Relaxed structures from a DFT study of interstitial Cu at the intrinsic stacking fault on (111) in GaSb (F-43m)

They can include metastable forms and reference structures, such as a clean host or a free molecule. Learned potentials proposed many of the starting structures, and made any amorphous part.

A guest at one site (CuGa96Sb96, charge +1), relaxed in r2SCAN:
193
Lattice="13.009 -7.5107 0 0 15.0215 0 0 0 28.3559" pbc="T T T"
Sb 6.504 -3.756 2.639
Sb 10.84 -3.755 2.639
Sb 0 0 2.637
Sb 4.336 0 2.639
Sb 8.672 0 2.638
Sb 2.168 3.755 2.639
Sb 6.503 3.755 2.639
Sb 10.841 3.755 2.639
Sb -0.001 7.511 2.639
Sb 4.336 7.51 2.637
Sb 8.672 7.511 2.639
Sb 2.167 11.265 2.639
Ga 8.672 -5.007 3.519
Ga 2.168 -1.252 3.518
Ga 6.504 -1.252 3.518
Ga 10.84 -1.251 3.518
Ga 0 2.504 3.518
Ga 4.336 2.504 3.519
Ga 8.673 2.504 3.518
Ga 2.168 6.259 3.518
Ga 6.505 6.259 3.518
Ga 10.841 6.259 3.518
Ga 0 10.014 3.519
Ga 4.336 10.014 3.518
Sb 8.672 -5.007 6.173
Sb 13.008 -5.007 6.173
Sb 2.168 -1.253 6.173
Sb 6.504 -1.253 6.173
Sb 10.84 -1.251 6.173
Sb 4.336 2.504 6.173
Sb 8.673 2.504 6.173
Sb 2.167 6.259 6.173
Sb 6.505 6.259 6.173
Sb 10.841 6.259 6.173
Sb -0.001 10.014 6.173
Sb 4.336 10.014 6.173
Ga 2.167 1.251 7.049
Ga 6.505 1.252 7.049
Ga 4.336 5.008 7.049
Ga 10.84 -6.259 7.051
Ga 4.336 -2.504 7.052
Ga 8.673 -2.504 7.051
Ga 10.841 1.252 7.051
Ga -0.001 5.008 7.052
Ga 8.673 5.008 7.052
Ga 2.168 8.763 7.051
Ga 6.505 8.763 7.051
Ga 0 12.518 7.051
Sb 10.838 -6.259 9.706
Sb 8.672 -2.505 9.706
Sb 13.006 -2.502 9.707
Sb 2.165 1.25 9.703
Sb 6.505 1.25 9.703
Sb 10.841 1.252 9.706
Sb 4.335 5.009 9.703
Sb 8.674 5.008 9.707
Sb 13.008 5.005 9.706
Sb 2.166 8.763 9.706
Sb 6.505 8.763 9.706
Sb 4.335 12.515 9.707
Ga 6.505 -3.755 10.592
Ga 10.84 -3.756 10.592
Ga 4.336 0 10.58
Ga 8.675 -0.001 10.585
Ga 2.167 3.756 10.58
Ga 6.504 3.756 10.58
Ga 10.841 3.754 10.592
Ga 0 7.512 10.592
Ga 4.336 7.514 10.584
Ga 8.672 7.512 10.592
Ga 13.006 7.509 10.585
Ga 2.166 11.266 10.592
Sb 6.507 -3.757 13.266
Sb 10.836 -3.758 13.266
Sb 4.335 -0.003 13.254
Sb 8.679 -0.005 13.258
Sb 2.164 3.757 13.254
Sb 6.506 3.756 13.254
Sb 10.842 3.752 13.266
Sb -0.001 7.514 13.266
Sb 4.335 7.52 13.258
Sb 8.671 7.514 13.266
Sb 13 7.506 13.258
Sb 2.163 11.264 13.266
Ga 13.005 -2.504 14.139
Ga 2.164 1.25 14.119
Ga 6.505 1.249 14.119
Ga 4.334 5.01 14.119
Ga 8.672 5.007 14.139
Ga 4.334 12.515 14.139
Ga 8.671 -2.503 14.158
Ga 10.838 1.25 14.158
Ga 13.006 5.008 14.159
Ga 2.167 8.761 14.158
Ga 6.501 8.762 14.158
Ga 10.84 8.761 14.159
Sb 8.675 -2.51 16.831
Sb 12.994 -2.495 16.81
Sb 2.102 1.214 16.796
Sb 6.571 1.213 16.796
Sb 10.848 1.252 16.831
Sb 8.686 5.015 16.81
Sb 13.005 5.001 16.831
Sb 4.335 5.085 16.796
Sb 2.164 8.769 16.831
Sb 6.508 8.769 16.831
Sb 10.833 8.763 16.831
Sb 4.336 12.501 16.81
Cu 4.337 2.505 17.332
Ga 10.843 -3.76 17.735
Ga 6.508 -3.75 17.736
Ga 4.337 -0.051 17.742
Ga 2.124 3.782 17.742
Ga 6.548 3.781 17.742
Ga 10.838 3.751 17.735
Ga 0.006 7.511 17.736
Ga 8.667 7.511 17.735
Ga 2.165 11.271 17.735
Ga 8.739 -0.037 17.79
Ga 12.943 7.473 17.789
Ga 4.337 7.588 17.79
Sb 10.837 -3.754 20.384
Sb 4.335 -0.004 20.392
Sb 8.672 -0.001 20.422
Sb 13.005 0.001 20.384
Sb 2.163 3.757 20.392
Sb 6.506 3.757 20.392
Sb 10.842 3.757 20.384
Sb 4.335 7.511 20.421
Sb 8.674 7.512 20.384
Sb 13.007 7.51 20.421
Sb 2.167 11.263 20.384
Sb 6.503 11.263 20.384
Ga 8.672 -5.007 21.272
Ga 13 -5 21.28
Ga 6.501 -1.262 21.28
Ga 10.848 -1.257 21.282
Ga 4.335 2.503 21.27
Ga 8.68 2.511 21.281
Ga 2.157 6.262 21.28
Ga 6.514 6.262 21.281
Ga 10.832 6.254 21.282
Ga -0.001 10.014 21.272
Ga 4.335 10.024 21.282
Ga 2.17 13.759 21.281
Sb 8.672 -5.007 23.923
Sb 13.007 -5.005 23.93
Sb 2.169 -1.254 23.93
Sb 6.501 -1.253 23.93
Sb 10.842 -1.253 23.931
Sb 4.335 2.503 23.922
Sb 8.672 2.506 23.93
Sb 2.165 6.258 23.93
Sb 6.506 6.258 23.93
Sb 10.838 6.258 23.931
Sb -0.001 10.014 23.923
Sb 4.335 10.016 23.931
Ga 10.839 -6.259 24.809
Ga 4.336 -2.504 24.817
Ga 8.672 -2.505 24.809
Ga 2.167 1.252 24.808
Ga 6.504 1.252 24.808
Ga 10.841 1.252 24.809
Ga -0.001 5.007 24.817
Ga 4.336 5.008 24.808
Ga 8.672 5.007 24.817
Ga 2.166 8.763 24.809
Ga 6.505 8.763 24.809
Ga -0.001 12.517 24.809
Sb 10.84 -6.259 27.46
Sb 4.335 -2.504 27.466
Sb 8.671 -2.504 27.46
Sb 2.168 1.252 27.459
Sb 6.503 1.252 27.459
Sb 10.84 1.252 27.46
Sb -0.001 5.007 27.465
Sb 4.335 5.006 27.459
Sb 8.672 5.007 27.466
Sb 2.167 8.762 27.46
Sb 6.504 8.762 27.46
Sb -0.001 12.517 27.46
Ga 6.505 -3.756 28.343
Ga 10.839 -3.756 28.343
Ga 0 0 28.34
Ga 4.336 0.001 28.342
Ga 8.672 0 28.34
Ga 2.168 3.755 28.342
Ga 6.503 3.755 28.343
Ga 10.841 3.755 28.343
Ga -0.001 7.512 28.343
Ga 4.336 7.511 28.34
Ga 8.672 7.512 28.343
Ga 2.167 11.266 28.343

A guest at one site (CuGa96Sb96, charge +1), relaxed in r2SCAN:
193
Lattice="13.009 -7.5107 0 0 15.0215 0 0 0 28.3559" pbc="T T T"
Sb 10.839 -3.755 2.633
Sb 0 0 2.634
Sb 4.336 -0.001 2.632
Sb 8.671 0 2.634
Sb 13.007 0 2.633
Sb 2.167 3.756 2.633
Sb 6.505 3.756 2.633
Sb 10.841 3.756 2.633
Sb 4.336 7.51 2.634
Sb 8.673 7.511 2.633
Sb 2.168 11.265 2.633
Sb 6.503 11.265 2.633
Ga 8.672 -5.007 3.512
Ga 2.168 -1.253 3.512
Ga 6.504 -1.253 3.512
Ga 10.84 -1.251 3.513
Ga -0.001 2.504 3.511
Ga 4.336 2.504 3.507
Ga 8.673 2.504 3.512
Ga 2.167 6.259 3.512
Ga 6.505 6.26 3.512
Ga 10.842 6.259 3.513
Ga 0 10.014 3.512
Ga 4.336 10.013 3.513
Sb 8.672 -5.008 6.169
Sb 13.006 -5.007 6.168
Sb 6.504 -1.255 6.168
Sb 10.837 -1.251 6.17
Sb 4.336 2.503 6.163
Sb 8.674 2.504 6.168
Sb 2.166 6.26 6.168
Sb 6.506 6.26 6.168
Sb 10.843 6.26 6.17
Sb -0.001 10.014 6.169
Sb 4.336 10.011 6.17
Sb 2.167 13.767 6.168
Ga 13.006 -2.503 7.043
Ga 2.168 1.251 7.038
Ga 6.505 1.251 7.037
Ga 4.336 5.007 7.037
Ga 8.674 5.008 7.043
Ga 4.336 12.515 7.043
Ga 10.839 -6.258 7.05
Ga 8.672 -2.505 7.05
Ga 10.842 1.252 7.05
Ga 2.166 8.763 7.051
Ga 6.506 8.763 7.051
Ga 0 12.516 7.05
Sb 10.837 -6.257 9.708
Sb 8.671 -2.508 9.708
Sb 12.999 -2.499 9.7
Sb 2.165 1.25 9.695
Sb 6.506 1.25 9.695
Sb 10.842 1.254 9.708
Sb 4.335 5.01 9.694
Sb 8.681 5.012 9.7
Sb 2.164 8.763 9.708
Sb 6.507 8.763 9.708
Sb 0 12.514 9.708
Sb 4.335 12.507 9.7
Ga 6.503 -3.755 10.597
Ga 10.841 -3.755 10.596
Ga -0.001 -0.001 10.577
Ga 4.336 -0.004 10.554
Ga 8.673 -0.001 10.578
Ga 2.165 3.757 10.555
Ga 6.507 3.757 10.555
Ga 10.84 3.756 10.597
Ga -0.001 7.509 10.597
Ga 4.336 7.512 10.578
Ga 8.673 7.51 10.597
Ga 2.169 11.266 10.597
Sb 4.335 -0.078 13.233
Sb 2.1 3.794 13.233
Sb 6.568 3.792 13.234
Sb 10.831 -3.757 13.27
Sb 8.686 -0.008 13.251
Sb 13.004 0.004 13.27
Sb 10.847 3.755 13.27
Sb 4.336 7.526 13.252
Sb 8.675 7.516 13.27
Sb 12.995 7.503 13.251
Sb 2.162 11.258 13.27
Sb 6.506 11.26 13.27
Cu 4.335 2.503 13.766
Ga 10.841 -6.255 14.18
Ga 8.664 -2.505 14.179
Ga 12.941 -2.469 14.233
Ga 2.125 1.227 14.187
Ga 6.544 1.225 14.187
Ga 10.838 1.257 14.179
Ga 8.734 5.042 14.233
Ga 4.333 5.055 14.187
Ga 2.162 8.756 14.179
Ga 6.507 8.758 14.179
Ga 4.333 12.442 14.233
Ga 0.004 12.516 14.18
Sb 10.841 -6.259 16.844
Sb 8.672 -2.503 16.843
Sb 2.163 1.249 16.85
Sb 6.511 1.248 16.85
Sb 10.841 1.252 16.843
Sb 2.168 8.762 16.843
Sb 6.504 8.763 16.843
Sb 0 12.519 16.844
Sb 13.005 -2.501 16.879
Sb 4.336 5.015 16.85
Sb 8.676 5.009 16.879
Sb 4.336 12.514 16.879
Ga 6.514 -3.76 17.743
Ga 10.832 -3.76 17.743
Ga 4.337 0.006 17.738
Ga 8.682 -0.005 17.742
Ga 2.173 3.754 17.737
Ga 6.501 3.753 17.737
Ga 10.85 3.75 17.743
Ga 0.001 7.522 17.743
Ga 4.337 7.522 17.742
Ga 8.673 7.522 17.743
Ga 13.001 7.506 17.741
Ga 2.159 11.261 17.743
Sb 6.506 -3.757 20.39
Sb 10.837 -3.756 20.39
Sb -0.001 0 20.388
Sb 4.335 0.002 20.386
Sb 8.672 0 20.388
Sb 13.008 0.003 20.39
Sb 2.169 3.754 20.386
Sb 6.502 3.754 20.386
Sb 10.843 3.754 20.39
Sb 4.336 7.511 20.388
Sb 8.673 7.514 20.39
Sb 2.165 11.264 20.39
Ga 8.672 -5.007 21.278
Ga 2.168 -1.253 21.268
Ga 6.504 -1.252 21.268
Ga 10.841 -1.252 21.27
Ga -0.001 2.504 21.268
Ga 4.336 2.504 21.272
Ga 8.673 2.504 21.268
Ga 2.167 6.26 21.268
Ga 6.505 6.26 21.268
Ga 10.84 6.259 21.27
Ga 0 10.014 21.278
Ga 4.336 10.015 21.271
Sb 8.672 -5.007 23.927
Sb 2.168 -1.252 23.92
Sb 6.503 -1.251 23.92
Sb 10.84 -1.252 23.922
Sb 0 2.504 23.92
Sb 4.336 2.504 23.922
Sb 8.671 2.504 23.92
Sb 2.167 6.258 23.92
Sb 6.504 6.258 23.92
Sb 10.841 6.259 23.922
Sb -0.001 10.014 23.927
Sb 4.336 10.014 23.922
Ga 10.842 -6.259 24.803
Ga 4.336 -2.503 24.802
Ga 8.672 -2.502 24.803
Ga 2.168 1.252 24.802
Ga 6.505 1.252 24.802
Ga 10.839 1.252 24.803
Ga 0 5.008 24.802
Ga 4.336 5.008 24.802
Ga 8.673 5.008 24.802
Ga 2.169 8.762 24.803
Ga 6.504 8.762 24.803
Ga 0 12.519 24.803
Sb 10.841 -6.259 27.456
Sb 4.336 -2.504 27.454
Sb 8.671 -2.503 27.456
Sb 2.168 1.252 27.455
Sb 6.504 1.252 27.455
Sb 10.839 1.252 27.456
Sb -0.001 5.007 27.454
Sb 4.336 5.007 27.455
Sb 8.672 5.007 27.454
Sb 2.168 8.761 27.456
Sb 6.504 8.761 27.456
Sb 0 12.518 27.456
Ga 6.504 -3.756 28.335
Ga 10.84 -3.755 28.335
Ga 0 0 28.335
Ga 4.336 0 28.334
Ga 8.672 0 28.335
Ga 2.168 3.756 28.334
Ga 6.505 3.756 28.334
Ga 10.841 3.756 28.335
Ga -0.001 7.511 28.335
Ga 4.336 7.51 28.336
Ga 8.673 7.511 28.335
Ga 2.168 11.266 28.335

A guest at one site (CuGa96Sb96, charge +1), relaxed in r2SCAN:
193
Lattice="13.009 -7.5107 0 0 15.0215 0 0 0 28.3559" pbc="T T T"
Sb 6.505 -3.756 2.641
Sb 10.841 -3.755 2.64
Sb -0.001 -0.001 2.643
Sb 4.336 0 2.641
Sb 8.671 0 2.64
Sb 2.168 3.755 2.641
Sb 6.504 3.755 2.641
Sb 10.841 3.755 2.643
Sb 0 7.511 2.641
Sb 4.336 7.509 2.64
Sb 8.672 7.511 2.643
Sb 2.169 11.266 2.641
Ga 8.674 -5.007 3.522
Ga 2.169 -1.251 3.523
Ga 6.505 -1.252 3.521
Ga 10.841 -1.25 3.521
Ga 0 2.504 3.522
Ga 4.337 2.504 3.522
Ga 8.673 2.504 3.522
Ga 2.168 6.259 3.522
Ga 6.505 6.259 3.522
Ga 10.841 6.259 3.524
Ga 0.001 10.015 3.523
Ga 4.338 10.013 3.521
Sb 8.676 -5.006 6.177
Sb 2.17 -1.251 6.177
Sb 6.506 -1.251 6.175
Sb 10.842 -1.249 6.175
Sb 0.001 2.505 6.177
Sb 4.338 2.505 6.176
Sb 8.675 2.505 6.176
Sb 2.169 6.261 6.176
Sb 6.507 6.261 6.176
Sb 10.842 6.26 6.178
Sb 0.003 10.017 6.177
Sb 4.339 10.014 6.175
Ga 10.844 -6.258 7.058
Ga 4.339 -2.504 7.054
Ga 8.675 -2.502 7.056
Ga 2.17 1.253 7.056
Ga 6.508 1.253 7.053
Ga 10.844 1.254 7.056
Ga 0.001 5.01 7.053
Ga 4.339 5.01 7.053
Ga 8.674 5.008 7.056
Ga 2.171 8.764 7.056
Ga 6.508 8.765 7.057
Ga 0.002 12.521 7.059
Sb 10.844 -6.259 9.713
Sb 8.674 -2.502 9.71
Sb 13.007 -2.5 9.707
Sb 2.172 1.254 9.712
Sb 6.511 1.254 9.707
Sb 10.845 1.255 9.711
Sb 4.341 5.012 9.707
Sb 8.675 5.009 9.711
Sb 2.17 8.763 9.711
Sb 6.508 8.765 9.711
Sb 0.001 12.521 9.714
Sb 4.338 12.515 9.708
Ga 6.507 -3.753 10.595
Ga 10.842 -3.754 10.593
Ga 0.005 0.003 10.599
Ga 4.344 -0.001 10.581
Ga 8.678 0.002 10.594
Ga 2.171 3.763 10.581
Ga 6.507 3.757 10.591
Ga 10.843 3.758 10.596
Ga 0.003 7.512 10.595
Ga 4.341 7.515 10.594
Ga 8.676 7.511 10.596
Ga 2.169 11.267 10.594
Sb 6.507 -3.753 13.268
Sb 10.838 -3.756 13.266
Sb 0.003 0.002 13.278
Sb 4.364 -0.009 13.256
Sb 8.683 0.002 13.266
Sb 2.175 3.784 13.256
Sb 6.509 3.758 13.264
Sb 10.842 3.76 13.268
Sb 0.003 7.511 13.268
Sb 4.343 7.519 13.267
Sb 8.677 7.51 13.268
Sb 2.167 11.264 13.266
Ga 2.2 1.27 14.071
Ga 10.839 -6.255 14.162
Ga 8.672 -2.501 14.157
Ga 13.003 -2.504 14.155
Ga 6.518 1.257 14.153
Ga 10.847 1.256 14.157
Ga 4.347 5.016 14.153
Ga 8.673 5.008 14.161
Ga 2.17 8.761 14.158
Ga 6.511 8.766 14.157
Ga 0.002 12.515 14.162
Ga 4.332 12.513 14.155
Sb 8.667 -2.506 16.828
Sb 12.972 -2.506 16.83
Sb 2.113 1.22 16.774
Sb 6.511 1.249 16.826
Sb 10.841 1.248 16.826
Sb 4.338 5.014 16.826
Sb 8.663 5.001 16.832
Sb 12.992 4.993 16.831
Sb 2.163 8.758 16.828
Sb 6.502 8.765 16.826
Sb 10.821 8.754 16.831
Sb 4.315 12.487 16.83
Ga 6.505 -3.756 17.723
Ga 10.818 -3.773 17.734
Ga 4.36 -0.042 17.694
Ga 8.681 -0.007 17.715
Ga 10.827 3.746 17.727
Ga 2.143 3.797 17.695
Ga 6.497 3.751 17.725
Ga 0 7.511 17.724
Ga 4.335 7.52 17.715
Ga 8.658 7.503 17.727
Ga 12.968 7.486 17.734
Ga 2.141 11.255 17.735
Cu 3.315 1.914 19.019
Sb 10.823 -3.759 20.383
Sb 4.351 -0.069 20.423
Sb 8.708 0.018 20.366
Sb 13.007 -0.001 20.375
Sb 2.116 3.802 20.424
Sb 6.511 3.758 20.379
Sb 10.84 3.757 20.378
Sb 4.371 7.532 20.366
Sb 8.674 7.507 20.378
Sb 13.004 7.507 20.381
Sb 2.157 11.252 20.384
Sb 6.503 11.264 20.375
Ga 12.971 -5.023 21.285
Ga 6.599 -1.269 21.281
Ga 10.852 -1.26 21.276
Ga 4.359 2.516 21.31
Ga 8.679 2.511 21.277
Ga 12.998 2.498 21.275
Ga 2.201 6.348 21.282
Ga 6.515 6.26 21.277
Ga 10.836 6.255 21.274
Ga 4.335 10.027 21.276
Ga 8.663 10.006 21.275
Ga 2.136 13.744 21.285
Sb 12.992 -5.011 23.932
Sb 6.501 -1.255 23.928
Sb 10.834 -1.254 23.925
Sb 4.316 2.492 23.947
Sb 8.669 2.503 23.925
Sb 13 2.498 23.925
Sb 2.164 6.257 23.929
Sb 6.503 6.255 23.925
Sb 10.836 6.255 23.925
Sb 4.332 10.009 23.925
Sb 8.664 10.008 23.925
Sb 2.157 13.757 23.933
Ga 8.671 -2.511 24.811
Ga 13 -2.505 24.809
Ga 2.142 1.236 24.816
Ga 6.506 1.249 24.808
Ga 10.835 1.248 24.813
Ga 4.335 5.009 24.808
Ga 8.67 5.004 24.813
Ga 12.997 4.998 24.816
Ga 2.161 8.764 24.812
Ga 6.499 8.758 24.813
Ga 10.827 8.755 24.816
Ga 4.331 12.51 24.809
Sb 8.67 -2.506 27.462
Sb 13.008 -2.504 27.461
Sb 2.163 1.249 27.466
Sb 10.837 1.25 27.463
Sb 6.5 1.251 27.46
Sb 4.334 5.003 27.461
Sb 8.671 5.006 27.464
Sb 13.005 5.004 27.466
Sb 2.166 8.761 27.462
Sb 6.501 8.759 27.463
Sb 10.837 8.76 27.465
Sb 4.336 12.516 27.461
Ga 10.84 -3.756 28.344
Ga 4.334 -0.002 28.344
Ga 8.67 -0.001 28.343
Ga 13.007 0 28.345
Ga 2.166 3.754 28.344
Ga 6.504 3.754 28.345
Ga 10.838 3.753 28.347
Ga 4.334 7.508 28.344
Ga 8.67 7.509 28.347
Ga 13.004 7.508 28.347
Ga 2.167 11.265 28.344
Ga 6.504 11.263 28.344

A guest at one site (CuGa96Sb96, charge +1), relaxed in r2SCAN:
193
Lattice="13.009 -7.5107 0 0 15.0215 0 0 0 28.3559" pbc="T T T"
Sb 6.498 -3.752 2.629
Sb 10.831 -3.754 2.63
Sb 4.335 -0.006 2.629
Sb 8.674 -0.001 2.631
Sb 13.002 0.007 2.63
Sb 2.132 3.776 2.616
Sb 6.508 3.759 2.629
Sb 10.834 3.758 2.629
Sb 4.335 7.516 2.631
Sb 8.669 7.513 2.633
Sb 13.003 7.509 2.631
Sb 2.163 11.267 2.633
Ga 4.304 2.522 3.425
Ga 12.993 -5.012 3.509
Ga 10.842 -1.252 3.517
Ga 2.164 -1.249 3.511
Ga 6.51 -1.25 3.515
Ga 8.673 2.498 3.515
Ga 13.002 2.51 3.513
Ga 2.164 6.275 3.509
Ga 6.5 6.262 3.511
Ga 10.835 6.259 3.514
Ga 4.333 10.019 3.514
Ga 8.664 10.017 3.513
Sb 4.384 2.476 6.115
Sb 12.998 -5.007 6.169
Sb 6.518 -1.262 6.172
Sb 10.846 -1.255 6.174
Sb 8.688 2.496 6.172
Sb 2.162 6.268 6.169
Sb 6.539 6.258 6.173
Sb 10.844 6.257 6.171
Sb 0 10.018 6.169
Sb 4.34 10.012 6.171
Sb 8.669 10.012 6.169
Sb 2.186 13.741 6.173
Ga 2.141 1.213 7.033
Ga 4.356 5.05 7.032
Ga 4.361 -2.513 7.072
Ga 8.684 -2.511 7.065
Ga 6.54 1.231 7.07
Ga 10.853 1.246 7.064
Ga 0.004 5.005 7.063
Ga 8.693 4.99 7.072
Ga 2.168 8.775 7.053
Ga 6.503 8.764 7.063
Ga 10.831 8.757 7.053
Ga -0.001 12.519 7.063
Cu 3.205 3.156 8.374
Sb 8.669 -2.499 9.717
Sb 12.999 -2.499 9.718
Sb 6.502 1.252 9.719
Sb 10.834 1.251 9.717
Sb 8.687 5.005 9.722
Sb 13.007 5.007 9.716
Sb 2.129 8.787 9.705
Sb 6.502 8.762 9.716
Sb 10.8 8.783 9.705
Sb 4.344 12.505 9.722
Sb 2.146 1.183 9.763
Sb 4.385 5.058 9.762
Ga 6.513 -3.759 10.619
Ga 10.831 -3.746 10.62
Ga 4.363 -0.024 10.629
Ga 8.672 -0.001 10.616
Ga 12.995 0.004 10.62
Ga 6.539 3.743 10.629
Ga 10.848 3.749 10.619
Ga 8.659 7.503 10.621
Ga 12.909 7.495 10.628
Ga 4.299 7.604 10.628
Ga 2.168 11.281 10.622
Ga 2.142 3.77 10.656
Sb 6.511 -3.759 13.283
Sb 10.841 -3.758 13.283
Sb 4.348 -0.01 13.291
Sb 8.675 -0.003 13.282
Sb 2.182 3.746 13.306
Sb 6.518 3.749 13.291
Sb 10.846 3.75 13.283
Sb 0.001 7.51 13.282
Sb 4.335 7.513 13.288
Sb 8.674 7.506 13.285
Sb 13.005 7.509 13.288
Sb 2.172 11.265 13.285
Ga 8.674 -2.504 14.178
Ga 13.005 -2.503 14.172
Ga 2.175 1.234 14.175
Ga 6.511 1.246 14.184
Ga 10.84 1.248 14.178
Ga 4.354 5.007 14.175
Ga 8.683 5.005 14.181
Ga 2.164 8.763 14.181
Ga 6.509 8.762 14.177
Ga 10.837 8.763 14.181
Ga 0.001 12.511 14.178
Ga 4.342 12.507 14.181
Sb 10.841 -6.259 16.844
Sb 4.34 -2.507 16.845
Sb 8.675 -2.504 16.843
Sb 2.17 1.248 16.841
Sb 6.507 1.251 16.847
Sb 10.842 1.25 16.843
Sb 0.004 5.005 16.838
Sb 4.34 5.008 16.841
Sb 8.677 5.006 16.845
Sb 2.169 8.763 16.844
Sb 6.506 8.761 16.842
Sb 0.002 12.517 16.842
Ga 6.509 -3.757 17.73
Ga 10.844 -3.755 17.728
Ga 0 -0.001 17.729
Ga 4.339 -0.003 17.729
Ga 8.676 -0.001 17.731
Ga 2.172 3.754 17.725
Ga 6.509 3.756 17.729
Ga 10.845 3.754 17.73
Ga 0.001 7.509 17.728
Ga 4.338 7.512 17.729
Ga 8.674 7.51 17.73
Ga 2.17 11.267 17.73
Sb 6.506 -3.757 20.38
Sb 10.842 -3.755 20.378
Sb 0 -0.001 20.379
Sb 4.336 -0.001 20.379
Sb 8.672 0 20.38
Sb 2.169 3.754 20.377
Sb 6.505 3.755 20.379
Sb 10.842 3.754 20.38
Sb 0 7.509 20.378
Sb 4.336 7.51 20.379
Sb 8.673 7.51 20.38
Sb 2.168 11.265 20.38
Ga 8.674 -5.007 21.26
Ga 2.168 -1.252 21.26
Ga 6.505 -1.253 21.259
Ga 10.841 -1.252 21.259
Ga 0.001 2.503 21.258
Ga 4.337 2.503 21.259
Ga 8.673 2.504 21.259
Ga 2.169 6.258 21.258
Ga 6.505 6.259 21.26
Ga 10.841 6.258 21.26
Ga 0.001 10.013 21.26
Ga 4.337 10.014 21.26
Sb 8.672 -5.007 23.914
Sb 2.166 -1.252 23.914
Sb 6.503 -1.252 23.914
Sb 10.838 -1.251 23.912
Sb -0.001 2.504 23.913
Sb 4.336 2.504 23.913
Sb 8.672 2.504 23.914
Sb 2.167 6.259 23.913
Sb 6.503 6.26 23.914
Sb 10.84 6.259 23.914
Sb -0.001 10.014 23.914
Sb 4.336 10.014 23.914
Ga 10.841 -6.259 24.794
Ga 4.335 -2.503 24.793
Ga 8.672 -2.503 24.794
Ga 13.006 -2.502 24.789
Ga 2.167 1.252 24.793
Ga 6.504 1.252 24.793
Ga 10.84 1.253 24.794
Ga 4.336 5.008 24.792
Ga 8.672 5.008 24.793
Ga 2.168 8.763 24.794
Ga 6.504 8.763 24.794
Ga -0.001 12.518 24.794
Sb 8.67 -2.503 27.449
Sb 13.001 -2.499 27.444
Sb 2.165 1.252 27.449
Sb 6.504 1.251 27.449
Sb 10.839 1.253 27.449
Sb 4.334 5.009 27.449
Sb 8.671 5.009 27.449
Sb 13.007 5.007 27.45
Sb 6.503 8.764 27.45
Sb 4.333 12.518 27.449
Sb 10.839 -6.259 27.451
Sb 2.167 8.764 27.451
Ga 13.007 -7.511 28.329
Ga 6.502 -3.753 28.329
Ga 10.838 -3.755 28.329
Ga 4.336 0.001 28.325
Ga 8.673 0 28.329
Ga 13.007 0.003 28.329
Ga 2.161 3.76 28.314
Ga 6.503 3.756 28.325
Ga 10.838 3.757 28.329
Ga 4.335 7.513 28.329
Ga 8.67 7.512 28.331
Ga 2.166 11.268 28.331
